Relaxed structures from a DFT study of Sn at the coincidence interface of Rh(111) with Al-terminated α-Al2O3(0001)

They can include metastable forms and reference structures, such as a clean host or a free molecule. Learned potentials proposed many of the starting structures, and made any amorphous part.

A periodic cell (Al32O48Rh83Sn), relaxed in r2SCAN with the first 28 atoms held:
164
Lattice="8.0621 4.6547 0 -8.0621 4.6547 0 0 0 24.9" pbc="T T T"
O 1.308 0.843 20.363
O 2.65 3.04 20.363
O 0.077 3.103 20.363
O -2.723 3.17 20.363
O 5.339 3.17 20.363
O -3.954 5.43 20.363
O -1.381 5.367 20.363
O 4.108 5.43 20.363
O 6.681 5.367 20.363
O 1.308 5.498 20.363
O 2.65 7.694 20.363
O 0.077 7.758 20.363
Al -1.342 2.329 20.955
Al -5.374 4.656 20.955
Al 2.689 4.656 20.955
Al -1.342 6.983 20.955
Rh 0.012 1.549 23.277
Rh 2.687 1.564 23.277
Rh -4.019 3.876 23.277
Rh -1.344 3.892 23.277
Rh 1.336 3.872 23.277
Rh 4.043 3.876 23.277
Rh 6.718 3.892 23.277
Rh -2.695 6.2 23.277
Rh 0.012 6.203 23.277
Rh 2.687 6.219 23.277
Rh 5.367 6.2 23.277
Rh 1.336 8.527 23.277
Rh -1.343 0.788 0.534
Rh -5.375 3.115 0.535
Rh -2.68 3.095 0.533
Rh -0.014 3.098 0.536
Rh 2.688 3.116 0.536
Rh -6.711 5.422 0.536
Rh -4.044 5.426 0.535
Rh -1.345 5.442 0.536
Rh 1.352 5.422 0.536
Rh 4.018 5.426 0.533
Rh -2.679 7.751 0.537
Rh -0.013 7.753 0.536
Rh -1.345 2.326 2.719
Rh 1.342 2.328 2.695
Rh 4.029 2.328 2.7
Rh -5.377 4.656 2.717
Rh -2.69 4.656 2.699
Rh -0.002 4.654 2.7
Rh 2.685 4.655 2.719
Rh 5.374 4.655 2.698
Rh -1.346 6.981 2.716
Rh 1.341 6.981 2.696
Rh 4.03 6.981 2.701
Rh 0 9.308 2.703
Rh -0.002 1.548 4.9
Rh 2.686 1.552 4.901
Rh -4.034 3.878 4.898
Rh -1.35 3.879 4.901
Rh 1.337 3.878 4.906
Rh 4.026 3.881 4.901
Rh 6.718 3.879 4.9
Rh -2.691 6.208 4.906
Rh -0.003 6.203 4.901
Rh 2.683 6.206 4.899
Rh 5.371 6.206 4.907
Rh 1.345 8.53 4.909
Rh 1.339 0.778 7.1
Rh -2.695 3.103 7.1
Rh 0.005 3.11 7.077
Rh 2.692 3.105 7.098
Rh -4.04 5.424 7.104
Rh -1.345 5.424 7.1
Rh 1.345 5.436 7.104
Rh 4.024 5.433 7.1
Rh 6.717 5.429 7.095
Rh -2.693 7.744 7.078
Rh -0.009 7.758 7.101
Rh 2.674 7.764 7.09
Rh -1.352 2.326 9.242
Rh 1.34 2.33 9.237
Rh 5.37 4.657 9.232
Rh 4.03 2.327 9.283
Rh -5.372 4.649 9.286
Rh -2.704 4.649 9.268
Rh -0.003 4.649 9.284
Rh 2.68 4.667 9.28
Rh -1.351 6.979 9.253
Rh 1.347 6.978 9.272
Rh 4.018 6.986 9.288
Rh -0.001 9.307 9.29
Rh 0.01 1.606 11.424
Rh 1.398 3.834 11.425
Rh -1.405 3.873 11.444
Rh 4.004 3.921 11.44
Rh -5.443 6.165 11.447
Rh -2.63 6.169 11.425
Rh 0.001 6.276 11.445
Rh -1.392 8.49 11.424
Rh -4.037 3.917 11.54
Rh 2.644 6.185 11.538
Rh 1.419 8.482 11.453
Sn 5.373 6.194 11.657
Al -8.057 4.656 13.348
Al 4.033 2.328 13.357
Al 0.002 4.645 13.354
O 2.578 1.553 13.839
O 1.397 3.78 13.849
O -1.445 3.861 13.844
O 6.623 3.864 13.844
O -4.008 3.955 13.791
O 4.074 3.974 13.845
O -2.613 6.138 13.831
O 2.612 6.186 13.792
O 5.417 6.156 13.847
O 0.021 6.3 13.822
O 1.408 8.45 13.834
O 0.045 1.64 13.863
Al -4.055 2.342 14.526
Al -5.384 4.684 14.748
Al -1.311 2.329 14.786
Al 2.667 4.634 14.751
Al -1.343 6.984 14.789
Al 5.413 4.627 15.026
Al -2.688 4.703 14.994
Al 1.3 6.957 14.989
Al 1.344 2.327 15.058
O -2.731 3.033 15.868
O -5.289 3.105 15.856
O 3.978 5.502 15.872
O -1.344 0.888 16.011
O -0.114 3.046 16.017
O 2.697 3.233 16.006
O -6.608 5.356 16.005
O -4.129 5.38 15.99
O 1.435 5.374 15.989
O -1.355 5.529 15.989
O -2.595 7.716 15.997
O -0.077 7.698 15.988
Al 4.043 2.344 16.914
Al -0.021 4.661 16.914
Al 0.012 9.286 16.914
Al -4.03 2.329 17.058
Al -1.291 2.292 17.425
Al 2.635 4.632 17.405
Al -5.368 4.718 17.408
Al -1.344 6.981 17.397
O 0.05 1.423 18.2
O -2.775 1.602 18.194
O 2.776 1.656 18.196
O -4.03 3.781 18.189
O 4.053 3.806 18.166
O -1.288 3.936 18.169
O 1.213 3.907 18.196
O 6.813 3.949 18.19
O 0.015 6.093 18.189
O -2.794 6.251 18.189
O 2.773 6.26 18.189
O 1.271 8.553 18.164
Al 1.346 2.329 19.27
Al -2.685 4.662 19.256
Al 5.379 4.65 19.256
Al 1.34 6.982 19.254
Al 4.033 2.331 19.503
Al -8.059 4.653 19.504
Al -0.001 4.656 19.503
Al -4.03 2.328 19.553

A periodic cell (Al32O48Rh83Sn), relaxed in r2SCAN with the first 28 atoms held:
164
Lattice="8.0621 4.6547 0 -8.0621 4.6547 0 0 0 24.9" pbc="T T T"
O 1.308 0.843 20.363
O 2.65 3.04 20.363
O 0.077 3.103 20.363
O -2.723 3.17 20.363
O 5.339 3.17 20.363
O -3.954 5.43 20.363
O -1.381 5.367 20.363
O 4.108 5.43 20.363
O 6.681 5.367 20.363
O 1.308 5.498 20.363
O 2.65 7.694 20.363
O 0.077 7.758 20.363
Al -1.342 2.329 20.955
Al -5.374 4.656 20.955
Al 2.689 4.656 20.955
Al -1.342 6.983 20.955
Rh 0.012 1.549 23.277
Rh 2.687 1.564 23.277
Rh -4.019 3.876 23.277
Rh -1.344 3.892 23.277
Rh 1.336 3.872 23.277
Rh 4.043 3.876 23.277
Rh 6.718 3.892 23.277
Rh -2.695 6.2 23.277
Rh 0.012 6.203 23.277
Rh 2.687 6.219 23.277
Rh 5.367 6.2 23.277
Rh 1.336 8.527 23.277
Rh -1.341 0.788 0.539
Rh -5.373 3.115 0.541
Rh -2.678 3.095 0.538
Rh -0.012 3.1 0.54
Rh 2.69 3.116 0.538
Rh -6.71 5.422 0.538
Rh -4.043 5.427 0.537
Rh -1.342 5.443 0.538
Rh 1.353 5.422 0.538
Rh 4.019 5.427 0.538
Rh -2.679 7.75 0.541
Rh -0.012 7.754 0.538
Rh 0 0.001 2.711
Rh -4.029 2.326 2.711
Rh -1.343 2.329 2.722
Rh 1.343 2.328 2.701
Rh 4.028 2.326 2.711
Rh -5.374 4.654 2.722
Rh -2.688 4.655 2.702
Rh 0 4.658 2.711
Rh 2.687 4.655 2.725
Rh 5.374 4.654 2.701
Rh -1.345 6.983 2.722
Rh 1.344 6.983 2.701
Rh -2.696 1.557 4.903
Rh 0.001 1.552 4.913
Rh 2.695 1.556 4.902
Rh -6.719 3.879 4.914
Rh -4.034 3.884 4.915
Rh -1.347 3.874 4.915
Rh 1.346 3.874 4.916
Rh 4.035 3.884 4.916
Rh 6.718 3.88 4.913
Rh -2.682 6.207 4.916
Rh 0 6.197 4.902
Rh 2.681 6.207 4.916
Rh -1.357 0.785 7.095
Rh 1.359 0.785 7.095
Rh -5.378 3.107 7.122
Rh -2.692 3.105 7.115
Rh -0.001 3.099 7.122
Rh 2.694 3.107 7.115
Rh 5.38 3.106 7.122
Rh -4.027 5.436 7.114
Rh -1.342 5.425 7.114
Rh 1.344 5.424 7.115
Rh 4.025 5.436 7.115
Rh 0 7.742 7.095
Rh -4.028 2.326 9.319
Rh 4.028 2.326 9.319
Rh -1.358 2.358 9.302
Rh 1.357 2.357 9.287
Rh -5.343 4.652 9.302
Rh -2.688 4.655 9.281
Rh 0 4.659 9.319
Rh 2.687 4.655 9.296
Rh 5.342 4.652 9.288
Rh -1.363 6.957 9.302
Rh 1.362 6.955 9.287
Sn 0 0 9.401
Rh 2.607 1.507 11.487
Rh 0 1.68 11.539
Rh -1.424 3.845 11.487
Rh 1.421 3.842 11.487
Rh 6.607 3.816 11.539
Rh -4.021 3.963 11.487
Rh 4.024 3.964 11.488
Rh -2.62 6.156 11.487
Rh 2.615 6.157 11.487
Rh 5.452 6.16 11.489
Rh 0 6.297 11.489
Rh 1.453 8.469 11.539
Al 0.001 0.001 13.441
Al -4.028 2.326 13.42
Al 4.028 2.326 13.42
Al 0.001 4.658 13.42
O 2.569 1.523 13.825
O 0.033 1.67 13.824
O 1.426 3.795 13.823
O 6.601 3.85 13.824
O -1.459 3.854 13.824
O -3.995 3.993 13.824
O 4.064 3.993 13.823
O -2.606 6.12 13.824
O 5.46 6.119 13.824
O 2.573 6.178 13.823
O 0.035 6.324 13.824
O 1.429 8.447 13.824
Al -1.345 2.331 14.8
Al -5.371 4.656 14.8
Al 2.688 4.655 14.797
Al -1.344 6.98 14.8
Al 1.346 2.331 15.06
Al -2.687 4.655 15.057
Al 5.373 4.656 15.059
Al 1.346 6.98 15.059
O -1.336 0.873 15.982
O -2.605 3.051 15.985
O -0.087 3.06 15.985
O -5.369 3.202 15.985
O 2.694 3.202 15.985
O -6.637 5.377 15.982
O -4.118 5.387 15.986
O 1.426 5.377 15.985
O 3.944 5.388 15.985
O -1.337 5.529 15.985
O -2.604 7.705 15.985
O -0.086 7.716 15.982
Al 0.001 0.001 16.92
Al -4.03 2.328 16.92
Al 4.032 2.328 16.92
Al 0.001 4.655 16.92
Al -1.343 2.329 17.401
Al -5.373 4.655 17.401
Al 2.688 4.656 17.4
Al -1.343 6.983 17.4
O 0.021 1.446 18.188
O 2.771 1.623 18.188
O -4.01 3.772 18.189
O 4.052 3.773 18.189
O 1.242 3.917 18.189
O -1.26 3.951 18.189
O 6.803 3.95 18.188
O 0.021 6.101 18.188
O -2.789 6.244 18.189
O 5.274 6.243 18.188
O 2.771 6.278 18.189
O 1.242 8.571 18.188
Al 1.345 2.329 19.245
Al -2.686 4.656 19.245
Al 5.376 4.656 19.245
Al 1.345 6.983 19.245
Al 0.001 0.001 19.497
Al -4.03 2.328 19.497
Al 4.032 2.328 19.497
Al 0.001 4.656 19.497

A periodic cell (Al32O48Rh83Sn), relaxed in r2SCAN with the first 28 atoms held:
164
Lattice="8.0621 4.6547 0 -8.0621 4.6547 0 0 0 24.9" pbc="T T T"
O 1.308 0.843 20.363
O 2.65 3.04 20.363
O 0.077 3.103 20.363
O -2.723 3.17 20.363
O 5.339 3.17 20.363
O -3.954 5.43 20.363
O -1.381 5.367 20.363
O 4.108 5.43 20.363
O 6.681 5.367 20.363
O 1.308 5.498 20.363
O 2.65 7.694 20.363
O 0.077 7.758 20.363
Al -1.342 2.329 20.955
Al -5.374 4.656 20.955
Al 2.689 4.656 20.955
Al -1.342 6.983 20.955
Rh 0.012 1.549 23.277
Rh 2.687 1.564 23.277
Rh -4.019 3.876 23.277
Rh -1.344 3.892 23.277
Rh 1.336 3.872 23.277
Rh 4.043 3.876 23.277
Rh 6.718 3.892 23.277
Rh -2.695 6.2 23.277
Rh 0.012 6.203 23.277
Rh 2.687 6.219 23.277
Rh 5.367 6.2 23.277
Rh 1.336 8.527 23.277
Rh -1.343 0.788 0.54
Rh -5.374 3.116 0.537
Rh -2.677 3.096 0.537
Rh -0.011 3.098 0.538
Rh 2.687 3.115 0.538
Rh -6.708 5.425 0.539
Rh -4.041 5.425 0.54
Rh -1.344 5.443 0.538
Rh 1.353 5.424 0.54
Rh 4.02 5.425 0.536
Rh -2.677 7.752 0.537
Rh -0.011 7.752 0.537
Rh -0.001 0.001 2.703
Rh -4.031 2.328 2.704
Rh -1.344 2.326 2.721
Rh 1.344 2.328 2.708
Rh 4.031 2.327 2.703
Rh -5.372 4.655 2.721
Rh -2.685 4.654 2.708
Rh 0.001 4.656 2.703
Rh 2.687 4.657 2.721
Rh 5.372 4.654 2.708
Rh -1.344 6.983 2.724
Rh 1.343 6.986 2.708
Rh -2.683 1.557 4.916
Rh 0 1.552 4.913
Rh 2.687 1.552 4.913
Rh -4.037 3.88 4.915
Rh -1.355 3.886 4.897
Rh 1.344 3.88 4.914
Rh 4.042 3.885 4.897
Rh -2.691 6.212 4.915
Rh -0.002 6.201 4.915
Rh 2.689 6.201 4.915
Rh -1.338 8.535 4.915
Rh 1.343 8.522 4.898
Rh -1.339 0.779 7.123
Rh -2.694 3.107 7.115
Rh -0.024 3.117 7.085
Rh 2.711 3.118 7.085
Rh 5.382 3.107 7.117
Rh -6.716 5.404 7.086
Rh -4.035 5.434 7.124
Rh -1.349 5.436 7.116
Rh 1.345 5.427 7.124
Rh 4.037 5.436 7.114
Rh 0 7.752 7.116
Rh 2.689 7.751 7.114
Rh -4.03 2.328 9.321
Rh -1.371 2.328 9.307
Sn 1.344 2.328 9.306
Rh -5.36 4.631 9.307
Rh -2.684 4.653 9.286
Rh -0.014 4.685 9.326
Rh 2.701 4.68 9.307
Rh 5.372 4.653 9.286
Rh -3.998 6.98 9.326
Rh -1.343 6.983 9.297
Rh 1.344 6.986 9.286
Rh -0.017 9.283 9.326
Rh -0.028 1.612 11.52
Rh -6.644 3.841 11.49
Rh -1.415 3.833 11.489
Rh 6.638 3.835 11.491
Rh 1.409 3.873 11.52
Rh -4.023 3.958 11.49
Rh 4.025 3.963 11.49
Rh -5.414 6.152 11.519
Rh -2.61 6.16 11.49
Rh 2.613 6.175 11.488
Rh 5.439 6.159 11.489
Rh 0.002 6.297 11.491
Al -4.031 2.328 13.428
Al -0.002 4.659 13.439
Al -4.026 6.983 13.438
Al -0.001 9.306 13.439
O 2.571 1.529 13.832
O 0.039 1.666 13.832
O -1.461 3.849 13.824
O 1.423 3.79 13.832
O 6.597 3.849 13.822
O -3.996 3.996 13.822
O 4.064 3.997 13.824
O -2.599 6.117 13.823
O 5.459 6.119 13.822
O 2.57 6.178 13.822
O 0.035 6.328 13.823
O 1.43 8.448 13.824
Al -1.343 2.327 14.8
Al -5.373 4.656 14.799
Al 2.687 4.656 14.799
Al -1.343 6.983 14.8
Al 1.345 2.328 15.063
Al -2.686 4.654 15.058
Al 5.374 4.656 15.058
Al 1.346 6.984 15.058
O -1.337 0.873 15.984
O -2.605 3.05 15.984
O -0.088 3.06 15.988
O -5.367 3.202 15.984
O 2.694 3.203 15.988
O -6.635 5.377 15.988
O -4.116 5.388 15.984
O 1.425 5.379 15.984
O 3.944 5.388 15.984
O -1.336 5.528 15.983
O -2.606 7.704 15.983
O -0.087 7.716 15.983
Al 0.001 0.001 16.921
Al -4.03 2.328 16.92
Al 4.032 2.328 16.921
Al 0.001 4.656 16.921
Al -1.342 2.329 17.4
Al -5.374 4.655 17.4
Al 2.689 4.655 17.4
Al -1.343 6.983 17.401
O 0.02 1.446 18.189
O 2.772 1.623 18.189
O -4.01 3.773 18.189
O 4.052 3.773 18.189
O 1.242 3.917 18.189
O -1.26 3.951 18.189
O 6.802 3.95 18.189
O 0.021 6.101 18.189
O -2.788 6.244 18.189
O 5.274 6.244 18.189
O 2.771 6.277 18.189
O 1.242 8.571 18.189
Al 1.345 2.329 19.245
Al -2.686 4.656 19.245
Al 5.376 4.656 19.245
Al 1.345 6.983 19.245
Al 0.001 0.001 19.497
Al -4.03 2.328 19.497
Al 4.032 2.328 19.497
Al 0.001 4.656 19.497

A periodic cell (Al32O48Rh83Sn), relaxed in r2SCAN with the first 28 atoms held:
164
Lattice="8.0621 4.6547 0 -8.0621 4.6547 0 0 0 24.9" pbc="T T T"
O 1.308 0.843 20.363
O 2.65 3.04 20.363
O 0.077 3.103 20.363
O -2.723 3.17 20.363
O 5.339 3.17 20.363
O -3.954 5.43 20.363
O -1.381 5.367 20.363
O 4.108 5.43 20.363
O 6.681 5.367 20.363
O 1.308 5.498 20.363
O 2.65 7.694 20.363
O 0.077 7.758 20.363
Al -1.342 2.329 20.955
Al -5.374 4.656 20.955
Al 2.689 4.656 20.955
Al -1.342 6.983 20.955
Rh 0.012 1.549 23.277
Rh 2.687 1.564 23.277
Rh -4.019 3.876 23.277
Rh -1.344 3.892 23.277
Rh 1.336 3.872 23.277
Rh 4.043 3.876 23.277
Rh 6.718 3.892 23.277
Rh -2.695 6.2 23.277
Rh 0.012 6.203 23.277
Rh 2.687 6.219 23.277
Rh 5.367 6.2 23.277
Rh 1.336 8.527 23.277
Rh -1.343 0.79 0.538
Rh -5.374 3.117 0.537
Rh -2.677 3.095 0.538
Rh -0.013 3.098 0.537
Rh 2.689 3.117 0.537
Rh -6.707 5.422 0.54
Rh -4.044 5.426 0.536
Rh -1.343 5.445 0.54
Rh 1.354 5.423 0.537
Rh 4.018 5.425 0.54
Rh -2.677 7.75 0.537
Rh -0.012 7.753 0.536
Rh 0.001 0.001 2.703
Rh -4.031 2.327 2.703
Rh -1.343 2.328 2.727
Rh 1.344 2.327 2.7
Rh 4.031 2.328 2.705
Rh -5.372 4.654 2.728
Rh -2.687 4.657 2.7
Rh -0.001 4.656 2.703
Rh 2.685 4.654 2.728
Rh 5.373 4.655 2.701
Rh -1.343 6.985 2.728
Rh 1.343 6.983 2.701
Rh -2.687 1.552 4.913
Rh 0.001 1.552 4.912
Rh 2.683 1.556 4.915
Rh -4.041 3.884 4.899
Rh -1.344 3.88 4.912
Rh 1.353 3.885 4.899
Rh 4.037 3.88 4.915
Rh -2.689 6.201 4.916
Rh 0.003 6.201 4.914
Rh 2.69 6.212 4.914
Rh -1.343 8.523 4.899
Rh 1.338 8.535 4.914
Rh 1.342 0.777 7.124
Rh -5.379 3.109 7.115
Rh -2.707 3.117 7.086
Rh 0.022 3.116 7.085
Rh 2.696 3.109 7.114
Rh -4.039 5.436 7.114
Rh -1.342 5.428 7.124
Rh 1.352 5.434 7.116
Rh 4.034 5.433 7.123
Rh 6.719 5.406 7.086
Rh -2.687 7.749 7.115
Rh -0.001 7.752 7.115
Sn -1.343 2.328 9.315
Rh 1.372 2.326 9.292
Rh 4.032 2.328 9.32
Rh 5.361 4.632 9.293
Rh -5.371 4.654 9.3
Rh -2.701 4.68 9.293
Rh 0.014 4.685 9.326
Rh 2.684 4.654 9.299
Rh -1.343 6.987 9.3
Rh 1.344 6.982 9.282
Rh 4 6.98 9.326
Rh 0.019 9.283 9.326
Rh 0.034 1.607 11.518
Rh -6.641 3.833 11.49
Rh 1.41 3.83 11.49
Rh 6.642 3.845 11.489
Rh -1.409 3.881 11.517
Rh -4.023 3.961 11.49
Rh 4.025 3.957 11.488
Rh 5.406 6.149 11.518
Rh -5.44 6.162 11.487
Rh -2.618 6.172 11.489
Rh 2.608 6.162 11.489
Rh 0.001 6.297 11.49
Al 4.031 2.328 13.428
Al 0.003 4.659 13.438
Al 4.027 6.983 13.439
Al 0.003 9.306 13.439
O 2.57 1.522 13.822
O 0.03 1.667 13.831
O -1.456 3.848 13.831
O 1.428 3.79 13.824
O 6.599 3.852 13.823
O -3.995 3.997 13.823
O 4.064 3.997 13.821
O -2.602 6.12 13.821
O 5.46 6.125 13.831
O 2.566 6.175 13.822
O 0.034 6.328 13.822
O 1.433 8.445 13.823
Al -1.343 2.328 14.805
Al -5.372 4.656 14.799
Al 2.688 4.654 14.799
Al -1.344 6.984 14.799
Al 1.344 2.327 15.058
Al -2.685 4.656 15.058
Al 5.375 4.657 15.058
Al 1.344 6.983 15.059
O -1.338 0.873 15.988
O -2.605 3.052 15.988
O -0.085 3.06 15.988
O -5.367 3.2 15.983
O 2.694 3.201 15.984
O -6.636 5.377 15.984
O -4.117 5.388 15.984
O 1.425 5.377 15.983
O 3.943 5.388 15.984
O -1.336 5.53 15.984
O -2.606 7.705 15.984
O -0.086 7.717 15.983
Al 0.001 0.001 16.921
Al -4.03 2.328 16.921
Al 4.032 2.328 16.92
Al 0.001 4.656 16.921
Al -1.343 2.328 17.402
Al -5.374 4.656 17.4
Al 2.688 4.655 17.4
Al -1.343 6.983 17.4
O 0.021 1.445 18.19
O 2.771 1.623 18.189
O -4.011 3.773 18.189
O 4.052 3.773 18.189
O 1.243 3.917 18.189
O 6.802 3.95 18.189
O -1.26 3.951 18.19
O 0.021 6.101 18.188
O -2.789 6.244 18.189
O 5.273 6.244 18.19
O 2.771 6.277 18.189
O 1.243 8.571 18.189
Al 1.345 2.329 19.245
Al -2.687 4.656 19.245
Al 5.376 4.655 19.245
Al 1.345 6.983 19.245
Al 0.001 0.001 19.497
Al -4.03 2.328 19.497
Al 4.032 2.328 19.496
Al 0.002 4.656 19.497

A periodic cell (Al32O48Rh83Sn), relaxed in r2SCAN with the first 28 atoms held:
164
Lattice="8.0621 4.6547 0 -8.0621 4.6547 0 0 0 24.9" pbc="T T T"
O 1.308 0.843 20.363
O 2.65 3.04 20.363
O 0.077 3.103 20.363
O -2.723 3.17 20.363
O 5.339 3.17 20.363
O -3.954 5.43 20.363
O -1.381 5.367 20.363
O 4.108 5.43 20.363
O 6.681 5.367 20.363
O 1.308 5.498 20.363
O 2.65 7.694 20.363
O 0.077 7.758 20.363
Al -1.342 2.329 20.955
Al -5.374 4.656 20.955
Al 2.689 4.656 20.955
Al -1.342 6.983 20.955
Rh 0.012 1.549 23.277
Rh 2.687 1.564 23.277
Rh -4.019 3.876 23.277
Rh -1.344 3.892 23.277
Rh 1.336 3.872 23.277
Rh 4.043 3.876 23.277
Rh 6.718 3.892 23.277
Rh -2.695 6.2 23.277
Rh 0.012 6.203 23.277
Rh 2.687 6.219 23.277
Rh 5.367 6.2 23.277
Rh 1.336 8.527 23.277
Rh -1.338 0.785 0.534
Rh -5.369 3.113 0.535
Rh -2.674 3.092 0.533
Rh -0.009 3.095 0.535
Rh 2.693 3.114 0.536
Rh -6.706 5.419 0.536
Rh -4.039 5.423 0.535
Rh -1.339 5.439 0.536
Rh 1.357 5.42 0.535
Rh 4.023 5.423 0.533
Rh -2.674 7.748 0.536
Rh -0.008 7.751 0.536
Rh -4.023 2.322 2.702
Rh -1.337 2.322 2.718
Rh 1.351 2.324 2.695
Rh -8.054 4.649 2.704
Rh 2.694 4.65 2.719
Rh -5.368 4.651 2.716
Rh -2.68 4.651 2.699
Rh 0.008 4.65 2.7
Rh 5.382 4.651 2.698
Rh -4.024 6.977 2.7
Rh -1.336 6.976 2.716
Rh 1.35 6.978 2.695
Rh 0.012 1.542 4.902
Rh -4.021 3.871 4.899
Rh -1.334 3.872 4.9
Rh 1.353 3.871 4.906
Rh 4.04 3.871 4.9
Rh -5.364 6.199 4.904
Rh -2.677 6.199 4.905
Rh 0.01 6.197 4.904
Rh 2.697 6.199 4.9
Rh 5.385 6.199 4.908
Rh -1.331 8.526 4.902
Rh 1.355 8.525 4.908
Rh -2.678 3.097 7.098
Rh 0.029 3.106 7.074
Rh 2.709 3.096 7.106
Rh -6.708 5.426 7.108
Rh -4.023 5.416 7.107
Rh -1.327 5.416 7.106
Rh 1.36 5.427 7.108
Rh 4.039 5.422 7.098
Rh 6.734 5.42 7.095
Rh -2.676 7.727 7.074
Rh 0.005 7.749 7.107
Rh 2.686 7.758 7.082
Rh -1.314 2.329 9.227
Rh 5.387 4.625 9.217
Rh 1.358 2.321 9.261
Rh -5.362 4.644 9.282
Rh -2.676 4.644 9.269
Rh 0.018 4.643 9.301
Rh 2.698 4.647 9.283
Rh -4.014 6.969 9.3
Rh -1.332 6.97 9.274
Rh 1.358 6.973 9.269
Rh 4.026 6.983 9.267
Rh 0.016 9.299 9.305
Rh 0.055 1.597 11.46
Rh 1.416 3.827 11.461
Rh -4.005 3.911 11.505
Rh -1.369 3.874 11.463
Rh 4.023 3.895 11.461
Rh -5.41 6.154 11.475
Rh -2.613 6.16 11.459
Rh 2.665 6.163 11.503
Sn 5.455 6.151 11.471
Rh 0.026 6.257 11.475
Rh -1.362 8.457 11.458
Rh 1.43 8.478 11.462
Al 0 4.656 13.428
Al -4.03 6.978 13.427
Al 0.011 9.301 13.406
Al -4.103 2.368 13.642
O 2.564 1.534 13.83
O 0.02 1.654 13.835
O 1.414 3.781 13.834
O -1.462 3.854 13.832
O 6.603 3.87 13.834
O -3.999 4.048 13.825
O 4.061 3.991 13.832
O -2.602 6.129 13.834
O 2.523 6.147 13.822
O 0.022 6.324 13.829
O 1.433 8.442 13.833
O 5.414 6.146 13.858
Al -1.345 2.333 14.809
Al 2.674 4.634 14.805
Al -5.388 4.677 14.808
Al -1.349 6.995 14.799
Al 1.332 2.327 15.058
Al -2.682 4.676 15.066
Al 5.371 4.654 15.067
Al 1.32 6.977 15.065
O -1.347 0.88 15.997
O -2.62 3.06 15.981
O -0.095 3.059 15.995
O -5.356 3.186 15.955
O 2.685 3.2 15.995
O -6.639 5.378 15.995
O -4.125 5.391 15.998
O 1.419 5.374 15.994
O 3.935 5.396 15.978
O -1.339 5.538 15.995
O -2.609 7.709 15.993
O -0.092 7.718 15.992
Al -0.004 0.003 16.924
Al -4.033 2.329 16.934
Al 4.029 2.334 16.926
Al -0.005 4.656 16.927
Al -1.342 2.326 17.406
Al -5.373 4.667 17.408
Al 2.679 4.656 17.404
Al -1.345 6.983 17.403
O 0.02 1.444 18.194
O 2.769 1.628 18.196
O -4.015 3.774 18.19
O 4.049 3.778 18.189
O 1.237 3.916 18.194
O -1.265 3.95 18.191
O 6.802 3.951 18.193
O 0.018 6.101 18.193
O -2.792 6.246 18.193
O 5.27 6.246 18.191
O 2.769 6.279 18.19
O 1.245 8.569 18.185
Al 1.344 2.33 19.249
Al -2.687 4.657 19.247
Al 5.375 4.655 19.247
Al 1.344 6.983 19.247
Al 0.001 0.001 19.498
Al -4.03 2.328 19.502
Al 4.032 2.329 19.5
Al 0.001 4.656 19.499
